Relaxed structures from a DFT study of a (101) superlattice of rutile TiO2 and ZrO2; 2 and 1 cation planes in turn, stress-free

They can include metastable forms, forms that only their symmetry keeps from distorting, and reference structures, such as a clean host or a free molecule. Many lattices were held, and may come from another functional. Learned potentials proposed many of the starting structures, and made any amorphous part.

A crystal, started in the rutile structure (Ti2ZrO6), relaxed in PBEsol with the lattice free:
{"group": "P2_1/c", "cell": {"a": 7.663, "b": 4.685, "c": 5.59, "beta": 94.2}, "sites": [["O", "4e", 0.1139, 0.1774, 0.813], ["O", "4e", 0.246, 0.7031, 0.0507], ["O", "4e", 0.4363, 0.1988, 0.131], ["Ti", "4e", 0.3445, 0.504, 0.3193], ["Zr", "2c", 0, 0, 0.5]]}

A crystal, started in the rutile structure (Ti2ZrO6), relaxed in r2SCAN+rVV10 with the lattice free:
{"group": "P2_1/c", "cell": {"a": 7.678, "b": 4.682, "c": 5.588, "beta": 93.88}, "sites": [["O", "4e", 0.1137, 0.176, 0.8138], ["O", "4e", 0.2464, 0.7034, 0.0505], ["O", "4e", 0.4361, 0.1986, 0.1312], ["Ti", "4e", 0.3444, 0.5051, 0.321], ["Zr", "2c", 0, 0, 0.5]]}

A crystal, started in the rutile structure (Ti2ZrO6), relaxed in LDA with the lattice free:
{"group": "P2_1/c", "cell": {"a": 7.606, "b": 4.649, "c": 5.536, "beta": 94.02}, "sites": [["O", "4e", 0.1139, 0.1759, 0.8144], ["O", "4e", 0.2465, 0.7037, 0.0498], ["O", "4e", 0.4353, 0.1983, 0.1307], ["Ti", "4e", 0.3442, 0.5056, 0.3238], ["Zr", "2c", 0, 0, 0.5]]}
